Relaxed structures: amorphous Ge28As27S31Te14

A learned potential made each cell by melting and quenching, and DFT then relaxed it at 0 K.

A cell of the glass, with its volume free (As26Ge27S30Te14), relaxed in r2SCAN+rVV10:
97
Lattice="13.8253 0 0 0 13.8253 0 0 0 13.8253" pbc="T T T"
S 11.121 6.772 0.317
S 7.014 2.024 0.434
Ge 1.722 0.109 0.673
S 10.357 0.631 0.969
Ge 10.516 2.892 0.998
S 7.14 8.408 1.165
Te 7.243 11.987 1.412
S 12.639 3.336 1.486
Ge 8.223 0.526 1.606
Te 1.795 11.507 1.647
Ge 3.178 6.474 1.8
S 3.588 8.8 2.202
Ge 11.89 6.997 2.442
As 4.694 0.816 2.477
As 2.238 3.516 2.599
Te 8.943 4.071 2.726
Ge 13.777 8.575 2.809
Te 11.544 11.046 2.842
As 2.248 1.032 2.944
Ge 5.652 8.442 2.91
Te 5.605 5.696 3.008
As 5.206 12.224 3.118
Ge 13.234 13.14 3.156
Ge 12.358 4.676 3.261
S 8.241 0.914 3.822
Te 9.694 7.829 3.783
Te 1.614 6.712 4.131
S 12.074 0.961 4.303
As 8.753 12.606 4.329
As 3.831 4.171 4.444
As 0.668 4.276 4.417
Te 5.359 2.086 4.666
As 10.551 3.868 4.782
As 6.539 9.504 5.053
Ge 12.88 8.89 5.162
As 10.865 10.317 5.3
As 6.422 12.05 5.283
Ge 0.263 12.144 5.373
Ge 10.164 6.169 5.744
Ge 10.636 13.796 5.731
S 0.804 10.036 5.999
Te 4.182 9.106 6.085
As 2.032 1.753 6.309
Te 2.475 12.987 6.547
S 11.957 12.077 6.562
Te 6.339 5.099 6.899
Te 8.112 2.273 7.013
Te 12.427 6.839 7.02
S 2.461 6.141 7.464
Ge 4.563 6.94 7.504
As 10.623 1.59 7.617
Ge 8.482 6.382 7.608
S 3.556 2.588 7.762
As 0.119 1.586 7.887
S 8 8.556 7.93
S 8.794 12.235 8.188
S 0.12 3.764 8.484
Ge 2.316 4.231 8.721
As 13.002 10.662 9.099
S 5.59 10.658 9.212
Ge 10.234 13.602 9.315
S 5.728 0.133 9.364
As 7.503 1.518 9.42
As 10.703 9.753 9.389
S 9.572 5.718 9.462
Ge 11.203 7.297 9.561
S 4.987 7.196 9.707
Ge 6.565 8.72 9.67
Ge 7.124 12.207 9.699
Te 1.257 0.381 9.895
S 1.793 8.136 10.57
As 12.15 12.491 10.564
As 6.788 3.494 10.728
As 4.449 2.641 11.005
As 3.087 4.698 11.008
S 12.602 6.212 10.966
Ge 0.488 9.92 11.007
Ge 13.71 1.988 11.6
As 10.47 10.845 11.613
S 1.868 11.564 11.617
As 9.639 0.249 11.696
S 7.585 8.575 11.666
As 8.271 12.071 11.874
Ge 8.232 2.281 12.368
As 1.66 3.501 12.637
Ge 2.435 8.046 12.701
S 9.941 3.7 12.82
Ge 12.864 7.354 12.893
S 13.089 9.566 12.888
S 4.437 7.004 12.966
S 4.965 10.722 12.956
S 3.556 0.214 13.196
Ge 5.879 8.719 13.163
Ge 2.762 10.416 13.336
As 3.803 2.478 13.369
S 13.633 0.591 13.497
S 1.016 6.645 13.797

A cell of the glass, with its volume free (As28Ge29S32Te14), relaxed in r2SCAN+rVV10:
103
Lattice="14.061 0 0 0 14.061 0 0 0 14.061" pbc="T T T"
As 8.742 10.447 0.086
S 13.141 5.071 0.314
As 9.344 5.519 0.294
As 0.721 1.733 0.411
As 9.476 1.978 0.408
Ge 10.114 12.413 0.787
S 6.51 7.37 1.023
Te 13.578 8.67 1.082
As 7.835 3.669 1.185
Ge 12.661 0.902 1.308
S 4.911 10.295 1.379
S 2.552 4.612 1.499
Te 1.551 12.292 1.49
Ge 0.488 3.845 1.572
Ge 11.346 4.924 1.626
Te 4.752 1.336 1.832
S 11.039 2.629 2.026
Te 8.457 14.031 1.959
Ge 2.192 0.704 2.125
S 8.561 10.104 2.307
Ge 6.553 9.137 2.386
S 11.625 11.748 2.476
S 3.713 7.031 3.421
As 11.921 13.775 3.378
Ge 13.174 9.885 3.485
As 7.586 3.401 3.629
S 13.718 3.439 3.611
Ge 3.076 4.828 3.704
Ge 11.977 6.142 3.713
Ge 5.034 3.125 3.799
S 0.059 6.776 3.8
S 7.897 5.64 3.907
As 1.307 11.311 3.863
S 10.666 7.982 4.013
As 4.778 12.042 4.255
Ge 0.071 13.351 4.4
As 1.648 1.155 4.483
S 6.902 12.659 4.523
S 6.578 8.911 4.625
Ge 0.816 4.893 5.079
Ge 4.766 7.727 5.22
Ge 3.524 13.884 5.386
S 11.362 5.195 5.674
Te 9.97 10.957 5.859
Te 4.975 1.855 6.118
Ge 7.57 5.675 6.114
Ge 10.658 7.304 6.155
S 3.354 9.045 6.389
S 10.657 1.825 6.513
Ge 4.369 11.079 6.498
Ge 7.771 12.097 6.54
S 5.378 6.016 6.574
S 13.35 13.374 6.578
S 7.91 3.615 6.948
S 8.667 7.271 7.2
S 13.273 10.147 7.153
S 2.842 12.596 7.164
S 13.673 6.584 7.461
Ge 12.433 1.115 7.66
Ge 12.235 8.305 7.801
Ge 11.671 11.765 7.753
S 8.134 13.922 7.785
As 10.001 3.534 7.906
As 6.258 10.899 8.05
Te 13.887 3.127 8.384
Te 1.604 6.948 8.728
Ge 6.58 13.104 9.19
S 5.532 3.834 9.312
S 4.73 0.364 9.381
As 0.295 12.903 9.438
S 9.442 2.163 9.651
As 12.159 0.01 9.835
As 4.628 8.192 9.928
As 1.473 0.925 10.092
As 7.134 5.178 10.119
Ge 11.78 8.333 10.252
As 2.597 9.603 10.254
As 2.898 4.385 10.595
Ge 5.361 2.045 10.711
Te 10.244 11.267 10.743
As 13.432 2.044 10.769
S 12.417 6.308 10.988
Ge 0.534 6.689 11.141
As 9.528 8.72 11.123
As 13.045 10.196 11.138
Ge 8.535 3.475 11.283
Ge 4.149 6.364 11.543
Te 7.694 12.747 11.46
Te 6.127 9.511 11.658
Te 3.861 11.464 11.727
Te 1.314 12.992 11.894
S 3.569 2.679 11.981
S 1.133 4.696 12.013
S 6.263 5.703 12.169
As 1.458 8.694 12.303
As 7.005 1.943 12.455
As 10.399 4.094 12.666
Te 11.628 13.861 13.26
As 10.331 8.627 13.473
As 12.23 10.204 13.474
As 3.072 7.219 13.557
Ge 5.581 3.638 13.78
Ge 5.019 8.631 13.922

A cell of the glass, with its volume free (As26Ge27S30Te14), relaxed in r2SCAN+rVV10:
97
Lattice="13.8729 0 0 0 13.8729 0 0 0 13.8729" pbc="T T T"
Te 7.183 12.187 0.101
As 4.67 11.49 0.185
As 7.306 5.731 0.341
Ge 7.796 1.893 0.523
Ge 3.658 8.291 0.754
Ge 0.767 9.621 0.923
As 9.726 6.248 1.043
S 1.004 11.859 0.958
As 12.496 8.368 1.166
S 4.046 6.193 1.463
As 6.469 3.69 1.583
Ge 13.484 4.853 1.834
As 1.679 3.433 2.079
S 0.089 7.012 2.326
Te 6.786 8.856 2.278
As 10.158 11.275 2.507
As 8.597 0.667 2.623
As 2.7 9.681 2.604
S 9.718 7.28 3.012
As 10.934 1.248 3.067
Ge 5.031 11.343 3.134
As 11.999 12.864 3.108
Te 0.652 1.282 3.154
S 11.87 4.352 3.248
As 8.201 4.159 3.27
Ge 5.075 7.076 3.269
S 5.032 13.664 3.361
As 8.314 12.328 3.726
Ge 11.724 6.551 4.147
As 2.92 7.918 4.262
As 7.789 2.042 4.507
As 11.164 10.078 4.458
Te 6.542 5.591 4.832
As 10.093 1.519 5.396
S 5.488 10.699 5.371
Ge 1.877 1.061 5.453
As 11.786 12.28 5.503
Ge 4.76 0.017 5.596
S 9.26 9.531 5.589
S 3.77 2.145 5.711
S 2.629 12.787 5.687
As 9.447 13.029 5.852
Ge 4.011 9.177 6.042
S 10.182 5.854 6.304
As 3.146 5.69 6.555
Te 13.58 8.669 6.674
S 0.145 1.441 6.794
S 4.813 7.189 6.951
Ge 9.77 7.966 7.109
Ge 6.819 0.084 7.279
S 13.612 4.834 7.342
Ge 1.082 6.653 7.589
S 2.929 9.823 7.835
Ge 11.733 5.795 8.022
S 7.231 4.423 8.085
S 7.783 8.074 8.134
Ge 2.983 12.142 8.116
S 6.52 11.826 8.222
S 3.504 4.404 8.394
As 11.79 8.224 8.56
S 0.682 12.043 8.645
Ge 0.423 0.332 8.73
S 5.566 1.234 8.917
Te 10.144 11.325 8.961
Ge 7.498 6.236 9.425
Ge 7.033 2.739 9.552
S 10.932 4.455 9.623
Te 12.131 1.038 9.827
S 8.969 1.653 9.752
S 1.407 7.019 9.789
Te 2.404 1.453 10.03
Ge 3.289 5.83 10.11
As 7.706 11.598 10.065
Te 5.402 7.233 10.746
Ge 9.543 5.791 10.808
Ge 11.401 12.61 10.782
Ge 8.199 13.854 11.073
As 10.621 7.893 11.394
Te 4.237 11.783 11.407
S 6.455 3.522 11.572
As 1.013 3.651 11.69
S 12.857 11.273 11.879
Ge 2.424 13.557 11.929
S 2.987 4.673 12.025
S 9.957 13.221 12.367
Ge 8.385 4.385 12.48
Ge 12.934 7.601 12.596
Te 1.979 8.53 12.707
As 6.496 0.543 12.79
Ge 0.276 12.768 12.924
Te 12.76 4.961 13.14
S 9.631 2.771 13.426
Te 9.149 8.39 13.454
S 3.091 0.95 13.674
Te 12.882 1.025 13.726
Ge 1.307 2.31 13.765
As 5.693 9.23 13.765

A cell of the glass, with its volume free (As28Ge29S32Te14), relaxed in r2SCAN+rVV10:
103
Lattice="13.9975 0 0 0 13.9975 0 0 0 13.9975" pbc="T T T"
As 6.25 12.661 0.037
As 13.455 3.902 0.081
Ge 3.737 12.331 0.1
Ge 3.58 3.382 0.556
As 0.354 10.194 0.901
Te 11.602 2.22 1.146
Ge 12.021 5.968 1.079
S 5.103 1.834 1.222
S 13.385 12.234 1.268
S 4.747 5.134 1.411
Ge 11.184 11.635 1.558
Te 1.195 2.814 1.726
S 7.966 9.958 1.827
Ge 1.741 5.782 2.096
S 9.763 13.315 2.135
Te 8.353 5.348 2.258
S 13.762 6.985 2.292
Te 3.357 8.098 2.252
Ge 6.25 3.855 2.543
Te 3.91 11.629 2.549
Ge 7.699 12.085 2.744
As 1.815 10.132 2.942
S 10.844 8.244 3.047
Ge 10.964 10.388 3.665
S 6.331 0.64 4.056
As 12.476 13.844 4.259
S 3.729 3.351 4.491
Te 11.685 4.561 4.48
As 9.084 4.449 4.616
S 2.721 13.894 4.617
Ge 11.876 7.149 4.743
S 8.977 10.934 4.749
Ge 6.009 2.84 4.93
As 5.319 6.105 4.926
As 3.465 7.742 4.869
Te 6.987 8.109 4.859
Te 12.945 11.312 5.09
As 10.253 0.554 5.171
As 1.623 6.095 5.21
Ge 4.844 13.642 5.353
As 0.02 7.998 5.587
Ge 2.934 1.77 5.831
S 5.189 11.441 5.757
Ge 8.669 6.52 6.057
Ge 9.474 12.561 6.294
Ge 13.223 0.767 6.461
S 10.536 7.695 6.488
Te 0.822 2.796 6.804
S 4.671 1.042 7.117
As 11.14 1.855 7.164
S 7.681 13.434 7.331
Ge 5.315 6.133 7.431
As 2.064 6.017 7.744
Ge 6.31 11.681 7.694
As 13.744 6.892 7.757
S 10.776 11.6 7.847
As 13.764 12.939 8.008
As 7.246 3.693 8.076
As 3.704 7.877 8.123
S 7.605 9.887 8.084
Ge 12.688 4.474 8.279
As 7.607 6.189 8.276
S 1.923 13.595 8.371
As 4.795 3.953 8.551
S 10.4 4.804 8.601
Ge 2.833 11.311 8.566
Ge 9.18 10.959 9.293
As 10.784 0.86 9.446
Te 13.136 8.75 9.442
S 4.908 12.065 9.364
As 10.714 7.726 9.712
As 13.261 0.604 9.773
S 7.863 2.791 10.079
Ge 10.09 3.231 10.173
As 13.691 5.126 10.566
As 3.78 7.475 10.577
Ge 1.931 12.546 10.642
Ge 4.701 5.133 10.728
S 10.199 9.673 10.798
As 1.778 2.644 10.881
S 5.741 8.53 10.897
Te 8.414 12.893 10.868
S 13.762 12.977 11.312
S 4.988 1.356 11.439
Ge 11.624 6.145 11.494
As 13.49 2.918 11.701
Ge 2.825 0.603 11.765
Te 6.956 5.231 11.955
S 10.433 4.292 12.163
As 6.93 11.192 12.189
Ge 3.061 4.16 12.294
As 6.258 7.577 12.947
Te 2.204 10.487 12.99
S 8.5 7.903 13.072
S 12.189 7.386 13.245
S 11.377 0.63 13.335
Ge 6.117 1.016 13.335
Te 1.655 6.11 13.308
S 8.124 1.923 13.43
S 10.73 10.793 13.559
Ge 9.218 13.855 13.636
Ge 8.584 10.078 13.702
S 2.483 0.213 13.949

A cell of the glass, with its volume free (As26Ge27S30Te14), relaxed in r2SCAN+rVV10:
97
Lattice="13.782 0 0 0 13.782 0 0 0 13.782" pbc="T T T"
Te 9.949 1.755 0.257
As 4.096 12.601 0.544
Te 7.668 11.125 0.579
Ge 7.376 2.259 0.682
As 7.388 4.734 0.782
As 1.241 10.16 1.23
Ge 9.671 9.57 1.331
As 3.735 10.277 1.368
Ge 1.625 0.925 1.686
S 13.399 6.68 1.737
As 12.048 12.31 1.738
S 3.415 6.81 1.779
S 3.394 2.247 2.07
S 13.587 2.181 2.191
Ge 1.451 7.92 2.165
Te 9.829 13.605 2.253
S 6.819 1.227 2.555
S 5.964 4.774 2.563
As 8.771 7.535 2.588
S 11.158 10.496 2.779
S 1.678 12.923 3.033
S 6.843 8.337 3.259
Ge 7.093 10.683 3.709
Ge 6.583 3.053 3.893
Ge 13.26 12.916 3.878
Ge 3.195 6.453 3.987
S 10.337 3.536 4.096
Ge 2.981 2.802 4.191
Ge 13.457 1.605 4.392
S 1.848 4.714 4.373
S 1.721 8.098 4.374
Te 10.482 7.892 4.761
S 4.893 2.736 5.347
Te 4.802 10.624 5.253
Te 13.775 10.785 5.321
S 6.942 13.425 5.335
Ge 8.572 2.994 5.409
Ge 10.871 13.154 5.428
S 1.659 1.558 5.492
Ge 8.77 9.889 5.508
Te 5.154 6.263 5.681
As 11.731 2.907 5.783
Ge 8.791 0.602 6.206
As 12.715 5.185 6.364
S 10.26 11.226 6.516
Ge 10.466 6.218 6.924
Ge 5.222 8.602 6.952
Ge 6.193 12.174 7.124
Te 8.415 4.711 7.372
S 11.971 13.773 7.377
Ge 3.22 5.288 7.547
Te 1.625 7.561 7.519
As 0.574 12.142 7.462
Te 7.702 8.946 7.702
As 2.902 11.196 7.815
S 3.892 13.344 7.764
S 8.571 0.363 8.449
Ge 13.045 4.74 8.793
Ge 10.445 12.813 8.801
As 10.514 7.56 9.193
S 11.722 2.989 9.318
S 4.77 5.912 9.256
As 10.396 10.205 9.262
S 5.607 2.153 9.414
S 1.337 4.112 9.429
Te 13.264 10.671 9.437
As 4.767 8.128 9.47
S 0.973 0.606 9.768
Ge 4.588 0.16 9.887
As 2.377 8.248 9.916
As 12.675 6.811 10.082
As 2.186 10.706 10.107
Ge 12.894 1.582 10.583
Te 6.262 12.054 10.657
As 8.748 6.715 10.809
S 11.349 0.007 10.995
As 7.673 8.968 11.135
S 8.805 2.971 11.16
Ge 6.579 2.842 11.34
Ge 2.568 0.651 11.398
Ge 9.063 0.64 11.626
As 9.622 10.43 11.571
Ge 1.331 3.809 11.672
S 3.216 2.718 12.005
As 11.927 5.544 12.079
As 4.197 11.391 12.091
S 13.475 2.51 12.53
Te 5.843 5.127 12.464
Te 0.732 9.153 12.634
S 6.179 1.233 12.884
S 1.825 5.581 12.873
As 9.982 6.778 12.924
As 4.431 9.105 12.993
As 10.962 9.028 13.091
Ge 13.704 6.703 13.306
As 6.862 8.725 13.494
As 1.834 13.255 13.478

A cell of the glass, with its volume free (As28Ge29S32Te14), relaxed in r2SCAN+rVV10:
103
Lattice="13.9915 0 0 0 13.9915 0 0 0 13.9915" pbc="T T T"
S 1.457 7.211 0.083
S 7.764 13.743 0.313
As 8.504 3.23 0.396
Ge 7.109 11.606 0.659
As 8.572 5.701 0.78
Te 1.073 11.253 0.77
S 0.557 2.943 0.885
S 4.349 2.899 1.047
As 5.281 8.288 1.277
As 4.639 5.924 1.624
Ge 0.756 8.737 1.591
As 11.303 1.056 1.89
Te 11.931 5.023 1.857
Ge 4.505 10.696 1.939
S 3.913 13.692 2.203
Ge 0.672 4.832 2.29
As 9.536 2.655 2.591
S 10.847 9.137 2.705
As 7.208 7.951 2.849
S 6.695 11.291 2.781
Ge 2.014 12.633 2.798
Ge 3.673 1.829 2.89
As 9.999 13.113 2.866
S 2.405 8.327 3.103
S 0.321 0.025 3.23
As 6.51 5.533 3.219
Ge 12.885 8.609 3.263
As 8.122 0.679 3.392
Ge 1.477 1.781 3.986
S 5.083 2.75 4.335
Ge 11.394 5.616 4.296
S 13.729 10.462 4.267
S 0.35 3.586 4.366
S 9.402 6.479 4.646
Ge 9.54 8.828 4.68
Ge 1.786 9.77 4.704
S 2.886 11.689 4.661
S 13.104 7.009 4.855
Te 5.807 8.838 4.93
As 11.053 13.623 5.108
Ge 5.362 6.33 5.251
Te 2.692 6.052 5.518
S 5.544 13.474 5.599
As 9.094 0.991 5.706
S 11.508 3.901 5.794
As 11.529 9.569 6.274
S 8.195 11.255 6.339
Te 2.282 0.972 6.401
Ge 5.038 1.632 6.407
S 7.731 3.697 6.528
Ge 10.385 11.692 6.492
Ge 7.484 13.332 6.697
Te 2.497 8.594 6.926
Ge 9.801 4.249 7.204
Ge 6.426 5.385 7.286
As 1.092 2.977 7.634
Te 4.176 11.181 7.743
Ge 2.827 4.708 7.795
S 0.268 12.296 7.765
Ge 12.979 0.317 7.915
S 9.925 6.271 8.115
As 12.111 8.903 8.492
S 4.883 4.318 8.578
S 10.546 2.79 8.782
As 7.87 6.788 8.828
Te 10.798 12.838 8.908
As 4.257 13.586 8.964
Ge 12.893 11.182 9.089
Ge 6.748 13.216 9.103
S 1.782 6.015 9.294
S 4.994 7.965 9.663
As 1.692 2.157 9.927
Te 10.018 9.361 10.05
Ge 4.551 10.204 10.145
Te 13.405 1.049 10.541
Ge 9.1 2.907 10.474
Te 7.001 11.123 10.619
Ge 7.579 0.923 10.727
Te 7.471 4.971 10.744
As 0.895 8.971 10.692
Ge 1.402 4.444 10.882
S 3.578 12.737 10.878
As 13.686 11.049 11.426
S 5.818 1.835 11.609
As 4.073 7.378 11.649
S 13.46 5.246 11.724
As 2.964 9.569 11.992
Ge 11.54 9.992 12.076
S 3.028 4.513 12.448
Ge 13.9 7.37 12.395
Te 9.809 6.665 12.566
As 9.18 13.486 12.572
Ge 4.515 0.053 12.74
S 2.294 0.883 12.759
Te 10.666 3.139 12.792
As 6.149 7.908 12.996
As 11.245 0.639 13.408
As 11.867 8.087 13.615
As 6.244 5.526 13.737
S 5.176 11.188 13.683
As 10.364 11.503 13.682
Ge 2.464 2.801 13.796
S 8.607 10.149 13.822
